Relaxed structures: F-43m TaRuSb(110) on Pm-3m RbMnF3(110)

2 cells of TaRuSb(110) on 1 of RbMnF3(110), with [001] along [1-10]; the film is strained by −3.3% and −3.3% in the plane and +3.3% along its normal. The learned potential PET-MAD placed the film on the substrate, for up to three pairs of terminations. DFT then relaxed up to 6 Å on each side of the interface, with the rest of the substrate held and the rest of the film rigid, and the same atoms of each slab alone.

The interface (42 F, 14 Mn, 14 Rb, 22 Ru, 22 Sb and 22 Ta atoms), relaxed in r2SCAN+rVV10:
136
Lattice="5.9398 0 0 0 8.4002 0 0 0 57.6" pbc="T T F"
F 4.706 4.201 6.643
F 4.706 8.398 6.643
Rb 3.166 2.102 7.635
Rb 3.166 6.302 7.637
Mn 5.925 0.001 8.04
F 0.223 2.102 7.992
Mn 5.925 4.201 8.04
F 0.222 6.302 7.991
F 1.594 0 9.166
F 1.594 4.199 9.166
F 4.467 0 9.424
F 4.467 4.2 9.424
Mn 2.959 0.001 10.736
F 2.938 2.102 10.727
Mn 2.959 4.201 10.736
F 2.938 6.302 10.727
Rb 0.013 2.1 10.778
Rb 0.013 6.301 10.778
F 1.485 0 12.149
F 4.455 0 12.149
F 1.485 4.2 12.149
F 4.455 4.2 12.149
Mn 0 0 13.634
F 0 2.1 13.634
Rb 2.97 2.1 13.634
Mn 0 4.2 13.634
F 0 6.3 13.634
Rb 2.97 6.3 13.634
F 1.485 0 15.119
F 4.455 0 15.119
F 1.485 4.2 15.119
F 4.455 4.2 15.119
Mn 2.97 0 16.604
Rb 0 2.1 16.604
F 2.97 2.1 16.604
Mn 2.97 4.2 16.604
Rb 0 6.3 16.604
F 2.97 6.3 16.604
F 1.485 0 18.089
F 4.455 0 18.089
F 1.485 4.2 18.089
F 4.455 4.2 18.089
Mn 0 0 19.574
F 0 2.1 19.574
Rb 2.97 2.1 19.574
Mn 0 4.2 19.574
F 0 6.3 19.574
Rb 2.97 6.3 19.574
F 1.485 0 21.059
F 4.455 0 21.059
F 1.485 4.2 21.059
F 4.455 4.2 21.059
F 2.935 2.101 22.525
Rb 5.925 2.101 22.539
F 2.935 6.3 22.525
Rb 5.925 6.301 22.539
Mn 2.963 0 22.551
Mn 2.963 4.2 22.55
F 4.488 0.001 23.976
F 4.489 4.201 23.976
F 1.494 0.001 24.106
F 1.493 4.201 24.107
Rb 2.898 2.102 25.369
F 5.88 2.101 25.392
Rb 2.898 6.301 25.369
F 5.88 6.302 25.392
Mn 5.912 0.001 25.585
Mn 5.912 4.201 25.586
F 4.059 0.002 26.645
F 4.058 4.202 26.645
Sb 1 0.002 28.355
Sb 1 4.202 28.354
Ta 4.047 0.002 28.67
Ta 4.047 4.202 28.67
Ru 2.657 2.103 28.792
Ru 2.657 6.303 28.792
Ru 5.722 0.003 30.824
Ta 1.285 2.103 30.822
Ru 5.722 4.203 30.824
Ta 1.285 6.303 30.822
Sb 4.22 2.103 30.872
Sb 4.22 6.303 30.872
Sb 1.218 0.003 33.069
Ta 4.254 0.003 33.065
Ru 2.762 2.103 33.075
Sb 1.218 4.203 33.069
Ta 4.254 4.203 33.065
Ru 2.762 6.303 33.075
Ru 5.727 0.003 35.303
Ta 1.269 2.103 35.305
Sb 4.183 2.103 35.302
Ru 5.727 4.203 35.303
Ta 1.269 6.303 35.305
Sb 4.183 6.303 35.302
Sb 1.213 0.003 37.544
Ta 4.239 0.003 37.548
Ru 2.757 2.103 37.545
Sb 1.213 4.203 37.544
Ta 4.239 4.203 37.548
Ru 2.757 6.303 37.545
Ru 5.727 0.003 39.788
Ta 1.269 2.103 39.79
Sb 4.183 2.103 39.787
Ru 5.727 4.203 39.788
Ta 1.269 6.303 39.79
Sb 4.183 6.303 39.787
Sb 1.213 0.003 42.029
Ta 4.239 0.003 42.032
Ru 2.757 2.103 42.03
Sb 1.213 4.203 42.029
Ta 4.239 4.203 42.032
Ru 2.757 6.303 42.03
Ru 5.727 0.003 44.272
Ta 1.269 2.103 44.275
Sb 4.183 2.103 44.272
Ru 5.727 4.203 44.272
Ta 1.269 6.303 44.275
Sb 4.183 6.303 44.272
Sb 1.211 0.004 46.524
Ta 4.235 0.003 46.48
Ru 2.756 2.103 46.487
Sb 1.211 4.204 46.524
Ta 4.235 4.203 46.48
Ru 2.756 6.303 46.487
Ru 5.697 0.004 48.731
Sb 4.192 2.105 48.682
Ru 5.697 4.204 48.731
Sb 4.192 6.305 48.682
Ta 1.266 2.105 48.801
Ta 1.266 6.305 48.801
Ta 4.223 0.003 50.84
Ru 2.765 2.106 50.847
Ta 4.223 4.203 50.84
Ru 2.765 6.306 50.847
Sb 1.107 0.004 51.185
Sb 1.107 4.204 51.185

The strained slab of F-43m TaRuSb(110) alone (22 Ru, 22 Sb and 22 Ta atoms), relaxed in r2SCAN+rVV10:
66
Lattice="5.9398 0 0 0 8.4002 0 0 0 35.84" pbc="T T F"
Sb 0.926 0.003 6.454
Sb 0.926 4.203 6.454
Ta 4.083 0.003 6.899
Ru 2.624 2.103 6.859
Ta 4.083 4.204 6.899
Ru 2.624 6.303 6.859
Ta 1.196 2.103 8.911
Ta 1.196 6.303 8.911
Ru 5.606 0.003 8.954
Sb 4.104 2.103 9.011
Ru 5.606 4.204 8.954
Sb 4.104 6.303 9.011
Sb 1.115 0.003 11.188
Ta 4.146 0.003 11.211
Ru 2.659 2.103 11.208
Sb 1.115 4.203 11.189
Ta 4.146 4.203 11.211
Ru 2.659 6.303 11.208
Ru 5.628 0.003 13.435
Ta 1.169 2.103 13.438
Sb 4.083 2.103 13.435
Ru 5.628 4.203 13.435
Ta 1.169 6.303 13.438
Sb 4.083 6.303 13.435
Sb 1.113 0.003 15.677
Ta 4.139 0.003 15.68
Ru 2.658 2.103 15.678
Sb 1.113 4.203 15.677
Ta 4.139 4.203 15.68
Ru 2.658 6.303 15.678
Ru 5.628 0.003 17.92
Ta 1.169 2.103 17.923
Sb 4.083 2.103 17.92
Ru 5.628 4.203 17.92
Ta 1.169 6.303 17.923
Sb 4.083 6.303 17.92
Sb 1.113 0.003 20.162
Ta 4.139 0.003 20.165
Ru 2.658 2.103 20.163
Sb 1.113 4.203 20.162
Ta 4.139 4.203 20.165
Ru 2.658 6.303 20.163
Ru 5.628 0.003 22.405
Ta 1.169 2.103 22.407
Sb 4.083 2.103 22.404
Ru 5.628 4.203 22.405
Ta 1.169 6.303 22.407
Sb 4.083 6.303 22.404
Ta 4.136 0.003 24.613
Ru 2.657 2.103 24.619
Ta 4.136 4.203 24.613
Ru 2.657 6.303 24.619
Sb 1.111 0.004 24.657
Sb 1.111 4.204 24.657
Sb 4.093 2.105 26.814
Sb 4.093 6.305 26.814
Ru 5.597 0.004 26.864
Ta 1.166 2.105 26.934
Ru 5.597 4.204 26.864
Ta 1.166 6.305 26.934
Ta 4.123 0.003 28.972
Ru 2.665 2.106 28.98
Ta 4.123 4.203 28.972
Ru 2.665 6.306 28.98
Sb 1.008 0.004 29.318
Sb 1.008 4.204 29.318
